Relaxed structures from a DFT study of interstitial O near the interface of SiO2 on Si(110)

They can include metastable forms and reference structures, such as a clean host or a free molecule. Learned potentials proposed many of the starting structures, and made any amorphous part.

A periodic cell (H6O74Si152), relaxed in r2SCAN:
232
Lattice="10.8886 0 0 0 11.5491 0 -0.1241 0.8352 31.0585" pbc="T T T"
Si 1.507 4.1 0.519
Si 1.483 0.312 0.592
Si 7.904 2.152 0.562
Si 7.931 6.068 0.626
Si 2.887 2.197 0.743
Si 2.842 6.052 0.659
Si 1.406 7.897 0.652
Si 2.699 9.861 0.678
Si 6.606 0.202 0.798
Si 6.639 4.122 0.813
Si 8.05 9.92 0.792
Si 6.669 8.03 0.852
Si 9.493 2.197 2.325
Si 0.011 4.116 2.416
Si 9.492 6.033 2.431
Si -0.006 0.292 2.473
Si 10.849 7.954 2.528
Si 9.517 9.908 2.605
Si 5.31 0.236 2.72
Si 5.361 4.121 2.742
Si 4.037 6.044 2.678
Si 3.958 9.873 2.67
Si 4.023 2.2 2.77
Si 5.358 7.99 2.766
Si 8.134 2.191 4.283
Si 8.167 6.037 4.443
Si 1.26 0.278 4.504
Si 6.783 0.261 4.524
Si 1.257 4.123 4.471
Si 6.803 4.121 4.547
Si 2.616 6.049 4.534
Si 1.254 7.958 4.507
Si 8.159 9.897 4.542
Si 2.603 2.201 4.599
Si 6.806 7.967 4.589
Si 2.594 9.882 4.554
Si 9.43 2.192 6.212
Si 5.355 0.248 6.409
Si 5.372 4.137 6.426
Si 10.807 4.106 6.421
Si 9.48 6.044 6.416
Si 4.018 6.057 6.433
Si 4.011 9.871 6.439
Si 10.812 0.289 6.454
Si 4.022 2.199 6.471
Si 5.418 7.965 6.493
Si 10.838 7.965 6.467
Si 9.49 9.897 6.478
Si 7.927 2.191 8.004
Si 6.686 0.233 8.326
Si 6.701 4.154 8.342
Si 1.322 0.284 8.394
Si 2.696 2.197 8.41
Si 1.311 4.104 8.368
Si 2.689 6.031 8.38
Si 8.136 6.031 8.358
Si 1.339 7.967 8.386
Si 6.789 7.972 8.425
Si 2.694 9.903 8.401
Si 8.136 9.915 8.399
O 9.11 2.149 9.11
Si 5.428 0.277 10.317
Si 4.061 2.196 10.332
Si 5.428 4.115 10.323
Si 4.069 6.044 10.311
Si 9.517 6.038 10.293
Si -0.013 7.972 10.32
Si 5.434 7.972 10.35
Si 4.07 9.895 10.341
Si 9.527 9.911 10.325
Si 0.089 4.183 10.395
Si 0.106 11.758 10.427
Si 9.775 2.19 10.586
Si 6.816 4.124 12.239
Si 8.169 6.055 12.222
Si 6.817 11.809 12.231
Si 2.73 2.195 12.27
Si 8.174 2.192 12.288
Si 1.433 4.167 12.296
Si 2.769 6.083 12.271
Si 1.358 7.973 12.269
Si 6.805 7.982 12.284
Si 2.772 9.86 12.316
Si 8.182 9.892 12.251
Si 1.439 11.772 12.332
Si 9.53 6.058 14.144
Si 4.119 2.18 14.156
Si 9.564 2.19 14.174
Si 0.012 4.128 14.17
Si 5.454 4.114 14.166
Si 4.143 6.083 14.172
Si 0.01 7.974 14.211
Si 9.528 9.888 14.19
Si 0.017 11.806 14.209
Si 5.461 11.815 14.16
Si 5.484 7.992 14.252
Si 4.099 9.884 14.264
Si 1.496 4.106 15.996
Si 8.119 6.047 16.021
Si 2.804 2.161 16.091
Si 8.244 2.197 16.094
Si 6.822 4.095 16.077
Si 2.751 6.067 16.05
Si 8.125 9.907 16.085
Si 1.359 11.842 16.148
Si 6.821 11.849 16.077
Si 1.333 7.966 16.18
Si 6.764 7.986 16.229
Si 2.708 9.892 16.203
Si 9.542 5.936 17.844
Si 0.21 4.188 17.895
Si 4.151 2.179 18.034
Si 9.666 2.328 17.987
Si 5.481 4.11 18.026
Si 4.059 5.987 17.987
Si 10.72 7.961 18.038
Si 9.457 9.961 17.993
Si 5.488 11.794 18.017
Si -0.012 11.821 18.084
Si 5.321 7.935 18.175
Si 4.026 9.969 18.186
H 3.249 2.186 19.225
O 8.642 2.768 19.208
O 8.624 5.52 19.159
O 1.033 4.332 19.333
O 3.116 5.959 19.335
O 6.467 11.711 19.34
O 6.4 4.131 19.403
O 8.561 10.077 19.381
O 0.9 11.611 19.44
O 6.12 7.658 19.61
O 3.167 10.278 19.574
Si 7.979 4.15 19.746
Si 1.935 5.336 20.237
Si 0.315 7.924 20.327
Si 7.456 10.842 20.274
Si 1.808 10.658 20.388
O 1.062 6.563 20.824
O 1.096 9.267 20.794
H 9.875 7.949 20.968
Si 6.122 8.182 21.133
O 6.668 9.705 21.116
O 8.266 4.16 21.31
O 8.112 11.884 21.32
O 2.547 4.516 21.472
O 4.635 8.214 21.792
O 2.007 11.465 21.762
O 6.995 7.203 22.104
O 3.147 2.106 22.395
O 4.995 3.995 22.391
Si 3.4 3.697 22.542
Si 7.73 0.835 22.81
O 6.641 2.02 22.814
Si 8.75 4.609 22.762
O 9.208 6.171 22.837
Si 2.126 0.989 22.962
O 10.002 3.722 23.234
Si 8.11 7.279 23.293
O 0.748 1.703 23.429
Si 6.117 3.417 23.422
Si 4.448 8.337 23.399
O 8.426 8.873 23.459
O 9.071 1.274 23.569
O 7.038 11.173 23.593
O 7.409 4.368 23.66
O 3.202 9.277 23.768
Si 10.246 2.296 23.966
O 4.128 6.862 24.008
O 5.822 8.933 24.034
O 2.959 4.068 24.065
Si 7.233 9.714 24.21
O 2.71 11.781 24.273
H 0.347 9.239 24.607
O 0.78 10.095 24.587
O 7.813 6.86 24.85
Si 2.379 10.267 24.754
O 5.357 3.269 24.858
Si 3.906 3.801 25.362
Si 3.612 6.696 25.54
O 10.149 2.549 25.572
O 2.006 6.952 25.63
O 7.586 9.914 25.774
O 10.286 7.177 25.901
O 9.087 4.898 26.116
O 4.011 5.236 26.116
Si 8.81 6.49 26.075
H 6.694 0.712 26.287
O 3.246 2.684 26.306
O 2.83 10.009 26.293
O 4.366 7.852 26.37
Si 9.455 3.445 26.727
Si 0.802 7.027 26.704
Si 6.757 10.889 26.787
O 5.278 10.3 26.944
Si 4.053 9.283 27.061
O 8.095 2.808 27.349
O 8.138 7.046 27.431
O 1.333 1.299 27.555
O 0.857 5.734 27.644
Si 2.614 2.265 27.72
O 1.012 8.285 27.683
O 10.438 3.576 28.011
O 7.446 10.852 28.25
O 9.829 12.015 28.337
O 2.144 3.61 28.5
O 9.668 9.412 28.472
O 3.691 1.454 28.618
Si 0.767 4.453 28.601
O 3.839 8.91 28.624
Si 7.397 3.351 28.709
O 7.322 4.951 28.663
Si 0.508 12.114 28.733
O 5.875 2.829 28.788
Si 7.391 6.548 28.767
O 5.89 7.156 28.847
Si 0.339 9.169 28.837
O 1.087 10.607 28.905
Si 8.91 10.786 28.878
Si 4.738 7.998 29.622
Si 4.776 2.04 29.662
O 8.246 2.896 30.023
O 0.534 4.876 30.145
O 8.271 6.958 30.078
O 0.641 1.324 30.161
O 0.442 8.499 30.301
O 3.739 6.994 30.411
O 5.518 0.878 30.504
O 8.849 10.855 30.488
O 5.487 8.995 30.646
H 3.521 10.694 30.599
O 3.994 3.019 30.689
H 5.565 5.03 30.733

A periodic cell (H6O74Si152, charge +1, net moment 1 μB), relaxed in r2SCAN:
232
Lattice="10.8886 0 0 0 11.5491 0 -0.1241 0.8352 31.0585" pbc="T T T"
Si 1.556 4.1 0.498
Si 1.539 0.313 0.571
Si 7.965 2.152 0.569
Si 7.997 6.076 0.615
Si 1.47 7.898 0.648
Si 2.944 2.2 0.732
Si 2.904 6.044 0.652
Si 2.765 9.863 0.665
Si 6.661 0.208 0.805
Si 6.71 4.129 0.823
Si 6.727 8.035 0.834
Si 8.109 9.925 0.783
Si 9.551 2.197 2.347
Si 0.075 4.112 2.396
Si 9.56 6.039 2.422
Si 0.062 0.29 2.453
Si 0.038 7.953 2.533
Si 9.585 9.91 2.594
Si 5.381 0.239 2.737
Si 4.111 6.045 2.669
Si 4.03 9.876 2.655
Si 4.086 2.204 2.759
Si 5.438 4.113 2.757
Si 5.43 7.987 2.753
Si 8.22 2.187 4.331
Si 1.337 4.132 4.431
Si 8.235 6.033 4.427
Si 1.343 0.274 4.463
Si 6.853 0.269 4.548
Si 2.705 6.041 4.53
Si 1.336 7.963 4.515
Si 2.687 9.883 4.549
Si 8.227 9.896 4.527
Si 2.682 2.198 4.594
Si 6.875 4.12 4.573
Si 6.879 7.97 4.572
Si 9.558 2.196 6.252
Si 0.016 0.258 6.404
Si 0.011 4.126 6.372
Si 9.53 6.049 6.407
Si 4.112 6.051 6.432
Si 4.107 9.887 6.44
Si 5.473 0.267 6.468
Si 4.105 2.202 6.47
Si 5.484 4.115 6.48
Si 0.004 7.96 6.456
Si 5.485 7.962 6.463
Si 9.538 9.897 6.471
Si 8.209 2.19 8.142
Si 1.418 0.251 8.313
Si 1.412 4.146 8.288
Si 8.163 6.04 8.34
Si 6.823 0.289 8.399
Si 2.75 2.194 8.382
Si 6.827 4.106 8.41
Si 2.762 6.06 8.354
Si 1.361 7.97 8.39
Si 6.795 7.972 8.416
Si 2.763 9.869 8.373
Si 8.162 9.89 8.386
Si 9.714 2.193 9.926
Si 0.064 4.157 10.203
Si 0.069 11.777 10.23
Si 5.45 0.281 10.34
Si 4.066 2.199 10.334
Si 5.45 4.103 10.347
Si 4.077 6.039 10.316
Si 9.503 6.034 10.277
Si -0.025 7.966 10.321
Si 5.434 7.968 10.346
Si 4.077 9.907 10.338
Si 9.51 9.914 10.311
O 8.544 2.196 11.044
Si 2.681 2.189 12.241
Si 1.321 4.123 12.203
Si 2.69 6.043 12.233
Si 8.131 6.032 12.216
Si 8.144 9.909 12.25
Si 1.321 11.82 12.234
Si 1.323 7.975 12.264
Si 6.783 7.984 12.282
Si 2.693 9.894 12.272
Si 6.666 4.184 12.368
Si 6.666 11.755 12.362
Si 7.876 2.193 12.52
Si -0.053 4.118 14.129
Si 9.476 6.059 14.136
Si 4.016 2.183 14.173
Si 9.491 2.191 14.195
Si 4.008 6.101 14.186
Si -0.038 7.97 14.208
Si 5.396 7.989 14.222
Si 9.476 9.888 14.187
Si -0.048 11.81 14.171
Si 5.312 11.776 14.25
Si 5.304 4.148 14.253
Si 3.963 9.866 14.274
Si 1.408 4.113 15.981
Si 8.046 6.044 16.001
Si 2.711 2.162 16.105
Si 8.165 2.195 16.109
Si 6.74 4.099 16.112
Si 2.654 6.08 16.079
Si 8.054 9.9 16.069
Si 1.279 11.838 16.128
Si 6.745 11.843 16.11
Si 1.23 7.964 16.212
Si 6.682 7.985 16.206
Si 2.611 9.875 16.221
Si 9.451 5.934 17.843
Si 0.13 4.19 17.895
Si 4.068 2.176 18.044
Si 9.591 2.322 17.998
Si 3.991 5.993 18.006
Si 9.374 9.958 17.986
Si 5.415 11.794 18.047
Si 5.405 4.106 18.066
Si 10.622 7.954 18.058
Si 10.803 11.809 18.074
Si 5.268 7.934 18.177
Si 3.962 9.96 18.187
O 8.508 5.508 19.131
H 3.163 2.174 19.232
O 8.551 2.754 19.203
O 0.984 4.342 19.311
O 6.313 4.109 19.449
O 3.049 5.986 19.352
O 8.464 10.09 19.354
O 0.847 11.588 19.412
O 6.371 11.725 19.383
O 6.088 7.674 19.598
O 3.106 10.252 19.573
Si 7.901 4.137 19.755
Si 1.875 5.336 20.245
Si 0.241 7.919 20.346
Si 7.39 10.854 20.286
Si 1.748 10.648 20.383
O 0.983 6.551 20.831
O 1.029 9.262 20.794
H 9.802 7.955 20.984
Si 6.095 8.179 21.132
O 6.626 9.707 21.13
O 8.261 4.159 21.299
O 8.085 11.886 21.311
O 2.5 4.508 21.467
O 1.962 11.467 21.743
O 4.609 8.2 21.787
O 6.98 7.202 22.093
O 3.128 2.102 22.377
O 4.966 4.001 22.373
Si 3.372 3.693 22.533
Si 7.713 0.847 22.804
O 6.629 2.036 22.789
Si 8.738 4.617 22.753
O 9.198 6.178 22.815
Si 2.107 0.985 22.948
O 9.986 3.731 23.232
Si 8.102 7.285 23.278
O 0.734 1.705 23.411
Si 6.1 3.431 23.399
Si 4.438 8.335 23.395
O 8.41 8.881 23.434
O 9.055 1.284 23.558
O 7.387 4.388 23.639
O 7.021 11.187 23.59
O 3.187 9.266 23.766
Si 10.236 2.3 23.954
O 4.143 6.857 24.008
O 5.811 8.942 24.021
O 2.945 4.059 24.062
Si 7.223 9.723 24.194
O 2.697 11.774 24.253
H 0.348 9.23 24.627
O 0.776 10.088 24.619
O 5.355 3.274 24.838
O 7.833 6.868 24.842
Si 2.377 10.264 24.756
Si 3.907 3.801 25.35
Si 3.63 6.697 25.539
O 10.164 2.544 25.561
O 2.026 6.963 25.62
O 7.593 9.913 25.757
O 10.312 7.179 25.895
O 9.11 4.898 26.106
O 4.014 5.232 26.112
Si 8.836 6.492 26.06
H 6.719 0.716 26.294
O 3.273 2.676 26.304
O 2.856 10.016 26.29
O 4.386 7.85 26.372
Si 9.487 3.448 26.717
Si 0.828 7.027 26.697
Si 6.78 10.889 26.781
O 5.303 10.302 26.956
Si 4.077 9.285 27.057
O 8.136 2.808 27.356
O 8.171 7.044 27.421
O 1.381 1.286 27.554
O 0.896 5.73 27.632
Si 2.656 2.259 27.72
O 1.043 8.276 27.687
O 10.478 3.574 27.998
O 7.485 10.843 28.24
O 9.874 12.007 28.322
O 2.182 3.6 28.505
O 9.704 9.401 28.488
O 3.739 1.456 28.625
Si 0.807 4.449 28.586
O 3.872 8.908 28.625
Si 7.452 3.352 28.718
O 7.371 4.951 28.685
Si 0.55 12.104 28.725
O 5.936 2.82 28.805
Si 7.437 6.549 28.76
O 5.936 7.156 28.845
Si 0.378 9.16 28.842
O 1.125 10.598 28.917
Si 8.949 10.785 28.865
Si 4.784 8 29.61
Si 4.826 2.039 29.665
O 8.309 2.901 30.034
O 0.578 4.875 30.134
O 8.323 6.968 30.069
O 0.683 1.32 30.154
O 0.493 8.491 30.311
O 3.795 6.989 30.409
O 5.557 0.88 30.527
O 8.893 10.878 30.477
O 5.537 8.994 30.64
H 3.584 10.698 30.584
O 4.052 3.031 30.687
H 5.618 5.029 30.758

A periodic cell (H6O74Si152, charge -2), relaxed in r2SCAN:
232
Lattice="10.8886 0 0 0 11.5491 0 -0.1241 0.8352 31.0585" pbc="T T T"
Si 1.559 4.101 0.547
Si 1.54 0.318 0.623
Si 7.983 2.161 0.618
Si 8.004 6.08 0.646
Si 2.903 6.051 0.693
Si 1.475 7.902 0.691
Si 2.766 9.871 0.715
Si 6.67 0.221 0.845
Si 2.942 2.204 0.778
Si 8.109 9.932 0.827
Si 6.717 4.13 0.862
Si 6.732 8.037 0.869
Si 9.547 2.201 2.402
Si 0.077 4.111 2.444
Si 0.064 0.309 2.501
Si 9.571 6.036 2.452
Si 0.042 7.959 2.57
Si 9.597 9.919 2.628
Si 4.106 6.041 2.708
Si 4.033 9.886 2.704
Si 5.385 0.251 2.773
Si 4.086 2.209 2.801
Si 5.438 4.121 2.793
Si 5.424 7.992 2.78
Si 8.269 2.196 4.433
Si 1.317 0.288 4.541
Si 1.314 4.128 4.508
Si 8.234 6.03 4.456
Si 6.874 0.294 4.572
Si 2.676 2.209 4.639
Si 6.893 4.102 4.593
Si 2.701 6.035 4.576
Si 1.351 7.965 4.554
Si 6.902 7.973 4.581
Si 2.68 9.909 4.595
Si 8.23 9.916 4.558
Si 10.845 4.069 6.44
Si 9.544 6.033 6.43
Si 5.5 0.295 6.495
Si 10.847 0.336 6.47
Si 4.119 2.209 6.509
Si 9.39 2.202 6.528
Si 5.513 4.11 6.508
Si 4.151 6.055 6.455
Si -0.015 7.971 6.474
Si 5.505 7.975 6.466
Si 4.146 9.895 6.456
Si 9.555 9.919 6.493
Si 1.404 0.255 8.349
Si 1.393 4.143 8.329
Si 2.756 6.072 8.339
Si 6.823 0.292 8.446
Si 2.728 2.204 8.404
Si 8.156 6.043 8.357
Si 1.369 7.972 8.378
Si 6.811 7.976 8.424
Si 2.755 9.87 8.35
Si 8.16 9.905 8.402
Si 6.831 4.102 8.456
Si 8.156 2.192 8.855
Si 10.436 2.206 9.232
Si 4.082 2.204 10.324
Si 0.066 4.207 10.269
Si 5.397 4.166 10.34
Si 4.045 6.076 10.304
Si 9.507 6.052 10.284
Si -0.025 7.98 10.31
Si 5.424 7.979 10.342
Si 4.042 9.88 10.326
Si 9.52 9.917 10.324
Si 0.074 11.762 10.286
Si 5.395 11.788 10.335
O 8.053 2.182 10.586
Si 2.679 2.201 12.221
Si 7.817 2.194 12.187
Si 1.351 4.155 12.212
Si 2.695 6.074 12.236
Si 8.123 6.053 12.21
Si 8.137 9.903 12.24
Si 1.349 11.8 12.237
Si 6.658 4.209 12.326
Si 1.312 7.973 12.258
Si 6.776 7.986 12.276
Si 2.691 9.879 12.269
Si 6.655 11.731 12.322
Si 9.473 2.194 13.932
Si 4.025 2.186 14.143
Si 10.831 4.115 14.094
Si 9.477 6.058 14.12
Si -0.052 11.829 14.13
Si 5.316 4.151 14.226
Si 4.029 6.11 14.172
Si -0.051 7.976 14.192
Si 5.404 7.999 14.222
Si 9.48 9.897 14.167
Si 5.322 11.786 14.221
Si 3.977 9.869 14.25
Si 8.194 2.202 15.925
Si 1.404 4.106 15.949
Si 8.049 6.048 15.989
Si 2.72 2.169 16.077
Si 6.759 4.092 16.072
Si 2.652 6.077 16.052
Si 8.057 9.911 16.051
Si 1.27 11.857 16.096
Si 6.76 11.859 16.072
Si 1.239 7.968 16.18
Si 6.691 7.99 16.197
Si 2.605 9.891 16.186
Si 9.456 5.935 17.819
Si 9.591 2.331 17.868
Si 0.134 4.196 17.856
Si 4.082 2.183 18.014
Si 5.429 4.106 18.025
Si 3.996 5.981 17.97
Si 10.623 7.962 18.02
Si 9.377 9.968 17.959
Si 5.43 11.804 18.01
Si 10.8 11.825 18.033
Si 5.253 7.941 18.147
Si 3.956 9.98 18.147
O 8.501 2.75 19.051
O 8.54 5.509 19.141
H 3.197 2.188 19.22
O 0.965 4.335 19.301
O 3.086 5.926 19.349
O 6.314 4.136 19.438
O 8.483 10.094 19.352
O 0.821 11.621 19.405
O 6.36 11.708 19.377
O 3.103 10.293 19.548
O 6.061 7.675 19.59
Si 7.911 4.119 19.691
Si 1.87 5.326 20.213
Si 0.248 7.925 20.291
Si 1.734 10.666 20.343
Si 7.391 10.846 20.263
O 1.008 6.567 20.793
O 1.029 9.272 20.757
H 9.825 7.95 20.969
Si 6.083 8.179 21.114
O 6.642 9.697 21.13
O 8.314 4.057 21.24
O 8.071 11.883 21.306
O 2.448 4.505 21.476
O 1.934 11.458 21.734
O 4.603 8.216 21.792
O 6.95 7.19 22.089
O 3.082 2.095 22.383
O 4.923 3.981 22.351
Si 3.328 3.687 22.525
Si 8.726 4.582 22.689
Si 7.684 0.833 22.792
O 6.579 2.004 22.785
O 9.172 6.147 22.752
Si 2.067 0.968 22.939
O 9.966 3.725 23.245
Si 8.093 7.255 23.254
O 0.691 1.678 23.417
Si 6.066 3.417 23.365
Si 4.437 8.331 23.398
O 8.407 8.851 23.421
O 9.009 1.294 23.568
O 7.357 4.376 23.557
O 7.014 11.161 23.581
O 3.195 9.269 23.779
Si 10.203 2.294 23.967
O 4.123 6.853 24.006
O 5.814 8.919 24.035
O 2.924 4.051 24.063
Si 7.229 9.699 24.186
O 2.666 11.766 24.249
O 0.778 10.056 24.641
H 0.358 9.196 24.702
O 5.343 3.285 24.819
O 7.848 6.832 24.821
Si 2.377 10.257 24.771
Si 3.893 3.794 25.348
Si 3.613 6.695 25.541
O 10.141 2.534 25.573
O 2.01 6.96 25.629
O 7.619 9.897 25.742
O 10.304 7.171 25.907
O 9.105 4.886 26.118
O 3.999 5.228 26.105
Si 8.827 6.479 26.07
O 3.276 2.665 26.304
O 2.873 10.023 26.299
H 6.742 12.242 26.273
O 4.374 7.845 26.368
Si 9.48 3.438 26.746
Si 0.817 7.025 26.719
Si 6.807 10.871 26.775
O 5.328 10.28 26.929
Si 4.091 9.28 27.069
O 8.133 2.8 27.383
O 8.148 7.044 27.416
O 1.387 1.291 27.572
O 0.885 5.727 27.646
Si 2.666 2.259 27.737
O 1.041 8.281 27.693
O 10.489 3.572 28.006
O 7.508 10.835 28.226
O 9.886 12.008 28.346
O 2.194 3.616 28.488
O 9.717 9.407 28.5
O 3.756 1.463 28.629
Si 0.812 4.449 28.616
O 3.892 8.912 28.63
O 7.377 4.953 28.661
O 5.922 2.839 28.812
Si 7.445 3.354 28.751
Si 7.428 6.55 28.777
O 5.922 7.149 28.841
Si 0.564 12.108 28.757
Si 0.389 9.165 28.868
O 1.142 10.599 28.905
Si 8.959 10.786 28.895
Si 4.792 8.003 29.641
Si 4.827 2.05 29.697
O 8.301 2.908 30.055
O 8.313 6.968 30.075
O 0.706 1.32 30.174
O 0.593 4.873 30.153
O 0.509 8.5 30.327
O 3.791 7.007 30.428
O 5.579 0.899 30.539
O 8.877 10.873 30.493
O 5.57 9.001 30.635
H 3.573 10.7 30.622
O 4.03 3.035 30.694
H 5.649 5.031 30.772

A periodic cell (H6O74Si152), relaxed in r2SCAN:
232
Lattice="10.8886 0 0 0 11.5491 0 -0.1241 0.8352 31.0585" pbc="T T T"
Si 1.528 4.099 0.527
Si 1.508 0.319 0.602
Si 7.929 2.159 0.619
Si 7.962 6.081 0.633
Si 2.871 6.048 0.673
Si 1.441 7.899 0.665
Si 2.729 9.87 0.694
Si 6.633 0.209 0.828
Si 2.912 2.202 0.759
Si 6.674 4.133 0.841
Si 8.076 9.928 0.8
Si 6.693 8.037 0.85
Si 9.507 2.2 2.424
Si 0.035 4.115 2.425
Si 9.523 6.037 2.439
Si 0.021 0.302 2.48
Si -0.004 7.956 2.541
Si 9.553 9.913 2.609
Si 4.074 6.041 2.691
Si 3.997 9.885 2.683
Si 5.351 0.251 2.758
Si 4.054 2.207 2.784
Si 5.404 4.118 2.776
Si 5.386 7.995 2.766
Si 8.195 2.199 4.447
Si 8.191 6.041 4.446
Si 1.295 0.281 4.496
Si 1.287 4.123 4.469
Si 2.656 6.041 4.548
Si 1.296 7.958 4.519
Si 8.193 9.908 4.541
Si 6.822 0.274 4.572
Si 2.638 2.204 4.613
Si 6.839 4.118 4.592
Si 6.847 7.981 4.577
Si 2.629 9.891 4.562
Si 10.855 0.271 6.445
Si 9.504 2.192 6.423
Si 10.855 4.133 6.427
Si 4.1 6.062 6.42
Si 9.498 6.05 6.416
Si 4.041 9.887 6.45
Si 5.4 0.258 6.456
Si 4.048 2.197 6.498
Si 5.437 4.117 6.485
Si 5.446 7.982 6.462
Si 10.857 7.966 6.462
Si 9.509 9.894 6.481
Si 8.074 2.14 8.312
Si 1.424 4.214 8.295
Si 8.139 6.035 8.348
Si 2.779 6.11 8.347
Si 1.32 0.28 8.379
Si 2.685 2.217 8.415
Si 6.777 4.107 8.411
Si 1.352 7.983 8.375
Si 6.769 7.954 8.404
Si 2.701 9.913 8.393
Si 8.129 9.867 8.387
Si 6.729 11.771 8.383
Si 9.289 1.836 10.289
Si 4.05 2.201 10.328
Si 5.415 4.122 10.328
Si 0.231 4.425 10.293
Si 4.085 6.068 10.313
Si 9.501 6.087 10.271
Si 0.008 7.946 10.317
Si 5.436 7.984 10.347
Si 9.482 9.78 10.31
Si 4.041 9.888 10.338
Si 10.827 11.648 10.291
Si 5.392 11.807 10.324
O 10.409 2.986 10.476
Si 8.03 2.09 12.241
Si 2.662 2.229 12.222
Si 6.783 4.096 12.237
Si 8.154 6.024 12.206
Si 8.148 9.855 12.247
Si 1.302 11.834 12.22
Si 1.462 4.269 12.268
Si 2.805 6.15 12.286
Si 1.346 7.999 12.272
Si 6.783 7.951 12.289
Si 2.69 9.929 12.278
Si 6.709 11.725 12.271
Si 4.054 2.178 14.123
Si 9.518 2.187 14.067
Si -0.021 4.132 14.099
Si 9.501 6.058 14.127
Si 5.415 4.104 14.16
Si 4.139 6.093 14.195
Si -0.02 7.973 14.201
Si 5.445 8.013 14.246
Si 4.01 9.885 14.249
Si 9.499 9.886 14.176
Si -0.027 11.812 14.163
Si 5.374 11.794 14.188
Si 8.226 2.206 16.019
Si 1.444 4.1 15.954
Si 2.709 6.058 16.045
Si 8.073 6.051 15.994
Si 2.761 2.163 16.07
Si 6.788 4.089 16.066
Si 8.095 9.918 16.07
Si 1.316 11.845 16.109
Si 6.79 11.86 16.065
Si 1.29 7.957 16.177
Si 6.73 8.003 16.218
Si 2.651 9.887 16.197
Si 9.494 5.935 17.82
Si 9.634 2.328 17.935
Si 0.171 4.194 17.864
Si 4.113 2.178 18.015
Si 5.451 4.105 18.021
Si 4.027 5.982 17.98
Si 10.671 7.956 18.024
Si 9.425 9.967 17.974
Si 5.46 11.799 18.007
Si -0.043 11.824 18.055
Si 5.287 7.937 18.163
Si 3.994 9.974 18.168
O 8.576 2.756 19.132
O 8.575 5.511 19.133
H 3.208 2.183 19.204
O 1.008 4.342 19.295
O 3.102 5.952 19.341
O 6.423 11.709 19.342
O 6.358 4.125 19.409
O 8.528 10.087 19.36
O 0.878 11.618 19.407
O 6.088 7.662 19.598
O 3.145 10.289 19.562
Si 7.946 4.133 19.717
Si 1.904 5.332 20.221
Si 0.28 7.923 20.307
Si 7.427 10.845 20.264
Si 1.778 10.664 20.365
O 1.03 6.562 20.802
O 1.066 9.269 20.758
H 9.847 7.955 20.963
Si 6.102 8.181 21.124
O 6.655 9.702 21.11
O 8.296 4.117 21.27
O 8.092 11.885 21.306
O 2.495 4.505 21.463
O 1.965 11.461 21.747
O 4.617 8.219 21.788
O 6.973 7.199 22.095
O 3.113 2.099 22.381
O 4.957 3.987 22.362
Si 3.363 3.689 22.527
Si 8.738 4.601 22.727
Si 7.708 0.836 22.796
O 6.613 2.016 22.789
O 9.19 6.164 22.796
Si 2.095 0.98 22.95
O 9.982 3.726 23.244
Si 8.099 7.269 23.276
O 0.72 1.694 23.423
Si 6.091 3.419 23.386
Si 4.44 8.337 23.395
O 8.413 8.863 23.443
O 9.041 1.283 23.563
O 7.38 4.377 23.603
O 7.024 11.169 23.579
O 3.194 9.274 23.77
Si 10.223 2.295 23.966
O 4.125 6.86 24.002
O 5.814 8.93 24.032
O 2.94 4.058 24.057
Si 7.227 9.711 24.197
O 2.689 11.775 24.26
H 0.353 9.22 24.62
O 0.777 10.08 24.616
O 5.349 3.276 24.831
O 7.827 6.845 24.838
Si 2.377 10.264 24.76
Si 3.901 3.799 25.347
Si 3.613 6.696 25.535
O 10.139 2.536 25.574
O 2.009 6.959 25.627
O 7.594 9.913 25.759
O 10.293 7.163 25.907
O 9.085 4.884 26.125
O 4.005 5.232 26.105
Si 8.816 6.479 26.072
H 6.699 0.708 26.28
O 3.264 2.678 26.303
O 2.853 10.017 26.294
O 4.372 7.847 26.367
Si 9.47 3.437 26.74
Si 0.811 7.027 26.708
Si 6.774 10.886 26.781
O 5.302 10.287 26.957
Si 4.069 9.278 27.063
O 8.13 2.797 27.398
O 8.141 7.04 27.426
O 1.372 1.295 27.568
Si 2.649 2.267 27.726
O 0.883 5.738 27.652
O 1.022 8.288 27.683
O 10.476 3.574 28.006
O 7.478 10.858 28.237
O 9.864 12.016 28.341
O 2.178 3.614 28.502
O 9.69 9.413 28.493
O 3.737 1.468 28.624
Si 0.799 4.453 28.603
O 3.855 8.898 28.625
O 7.371 4.95 28.7
Si 0.541 12.113 28.742
O 5.927 2.83 28.842
Si 7.448 3.351 28.762
Si 7.415 6.548 28.776
Si 0.364 9.169 28.848
O 5.907 7.141 28.854
O 1.115 10.605 28.916
Si 8.935 10.794 28.881
Si 4.759 7.993 29.624
Si 4.806 2.046 29.689
O 8.299 2.91 30.083
O 0.564 4.872 30.148
O 8.294 6.979 30.082
O 0.673 1.327 30.168
O 0.479 8.498 30.312
O 3.764 6.993 30.423
O 5.53 0.882 30.545
O 8.861 10.875 30.488
O 5.517 8.995 30.639
H 3.544 10.702 30.609
O 4.014 3.029 30.701
H 5.588 5.029 30.77
